Relaxed point defects in AsSe2 (C2/m)

Each is one defect in a periodic cell, named by the atoms that it adds and removes. Nearby atoms may have rearranged, and its site needn't be the most stable one. Unless it was free, the lattice is the bulk crystal's, which may come from another functional.

One interstitial H atom (As16HSe32, charge +1), loosely relaxed in r2SCAN+rVV10:
49
Lattice="4.9154 0 9.8563 6.0905 6.7647 -7.2136 -6.0905 6.7647 7.2136" pbc="T T T"
As 3.646 6.742 -2.221
Se 2.263 4.827 -1.787
Se 2.331 8.697 -1.758
Se 6.274 4.807 -0.592
Se 6.151 8.629 -0.352
As 4.816 6.64 -0.031
Se 1.898 4.848 0.573
Se 1.943 8.678 0.596
Se -0.189 1.935 1.138
As 0.532 6.78 1.06
Se -0.203 11.606 1.153
As 8.279 6.756 2.112
Se 6.871 4.87 2.607
Se 6.96 8.733 2.553
As 4.025 6.893 3.226
Se 2.665 4.943 3.637
Se 2.59 8.75 3.744
As 9.452 6.773 4.286
Se 0.518 11.633 4.259
Se 0.381 1.801 4.407
As -0.287 6.786 4.361
H 1.477 2.8 4.567
Se -1.644 4.839 4.84
Se -1.665 8.703 4.849
Se 6.54 8.743 4.917
Se 6.493 4.886 4.958
As 5.155 6.836 5.425
Se 4.387 1.947 5.542
As -4.529 6.77 5.518
Se 4.407 11.594 5.601
Se 2.292 4.877 6.008
Se 2.224 8.69 6.103
As 0.859 6.755 6.551
Se -2.011 4.834 7.198
Se -1.996 8.7 7.213
As -3.359 6.768 7.688
Se 5.103 1.93 8.645
As 4.3 6.807 8.726
Se 5.111 11.607 8.653
Se 2.936 4.872 9.18
Se 2.91 8.711 9.22
As -0.029 6.772 9.889
Se -1.47 4.89 10.428
Se -1.348 8.726 10.386
As -4.074 6.694 11.02
Se 2.552 4.848 11.534
Se 2.527 8.696 11.576
As 1.177 6.758 12.049
As -3.046 6.764 13.278

One interstitial H atom (As16HSe32, charge -1), relaxed in r2SCAN+rVV10:
49
Lattice="4.9154 0 9.8563 6.0905 6.7647 -7.2136 -6.0905 6.7647 7.2136" pbc="T T T"
As 3.707 6.759 -2.17
Se 2.318 4.845 -1.711
Se 2.323 8.687 -1.732
Se 6.255 8.71 -0.545
Se 6.251 4.864 -0.367
As 4.875 6.81 0.014
Se 1.93 4.87 0.645
Se 1.891 8.7 0.629
Se -0.118 1.921 1.138
As 0.518 6.769 1.105
Se -0.033 11.744 1.355
As 8.326 6.742 2.165
Se 6.934 8.674 2.576
Se 6.925 4.851 2.702
As 3.989 6.826 3.304
Se 2.648 4.87 3.711
Se 2.598 8.728 3.825
As 1.863 13.436 3.862
Se 0.525 1.89 4.297
As -0.328 6.744 4.349
As 9.446 6.871 4.373
Se 0.393 11.597 4.458
Se -1.728 4.843 4.623
Se -1.664 8.694 4.913
Se 6.568 8.72 4.953
Se 6.535 4.887 5.062
As -4.441 6.771 5.355
Se 4.381 1.902 5.496
As 5.168 6.83 5.487
Se 4.475 11.627 5.698
As 3.014 13.517 6.045
Se 2.257 4.828 6.082
Se 2.178 8.637 6.181
As 0.798 6.678 6.571
Se -1.918 4.82 7.286
Se -2.079 8.63 7.274
As -3.429 6.645 7.634
Se 5.098 11.609 8.058
Se 5.111 1.882 8.608
As 4.277 6.786 8.765
Se 2.918 4.846 9.125
Se 2.892 8.693 9.316
As 0.024 6.741 9.764
Se -1.378 4.828 9.903
Se -1.36 8.665 10.335
H 3.713 10.829 11.153
Se 2.596 4.813 11.57
Se 2.454 8.576 11.676
As 1.06 6.599 12.03

One interstitial H atom (As16HSe32, atomic moments summing to 0.6 μB), relaxed in r2SCAN+rVV10:
49
Lattice="4.9154 0 9.8563 6.0905 6.7647 -7.2136 -6.0905 6.7647 7.2136" pbc="T T T"
As 3.693 6.811 -2.162
Se 2.316 4.87 -1.785
Se 2.299 8.71 -1.723
Se 6.24 4.828 -0.559
Se 6.163 8.644 -0.079
As 4.807 6.687 0.065
Se 1.91 4.833 0.57
Se 1.93 8.681 0.674
Se -0.138 1.946 1.082
As 0.544 6.76 1.08
Se -0.237 11.638 1.166
As 8.273 6.8 2.096
Se 6.861 8.708 2.517
Se 6.903 4.877 2.608
As 4.09 6.894 3.262
Se 2.7 4.948 3.642
Se 2.633 8.745 3.753
As 1.916 13.481 3.769
Se 0.333 1.793 4.237
As 9.435 6.838 4.279
Se 0.466 11.633 4.28
H 1.449 2.759 4.402
As -0.276 6.767 4.36
Se -1.634 4.826 4.842
Se -1.66 8.682 4.836
Se 6.543 4.864 4.966
Se 6.562 8.716 5.098
Se 4.371 1.938 5.486
As -4.57 6.756 5.492
As 5.194 6.811 5.484
Se 4.386 11.616 5.551
As 2.998 0.013 6.001
Se 2.298 4.865 6.01
Se 2.244 8.697 6.115
As 0.888 6.752 6.544
Se -2.029 4.843 7.202
Se -2.014 8.694 7.195
As -3.394 6.774 7.667
Se 5.067 1.929 8.559
As 4.321 6.799 8.736
Se 5.06 11.61 8.658
Se 2.945 4.863 9.17
Se 2.93 8.704 9.223
As 0.005 6.749 9.865
Se -1.344 8.691 10.333
Se -1.393 4.848 10.386
Se 2.563 4.831 11.531
Se 2.546 8.679 11.579
As 1.186 6.743 12.041
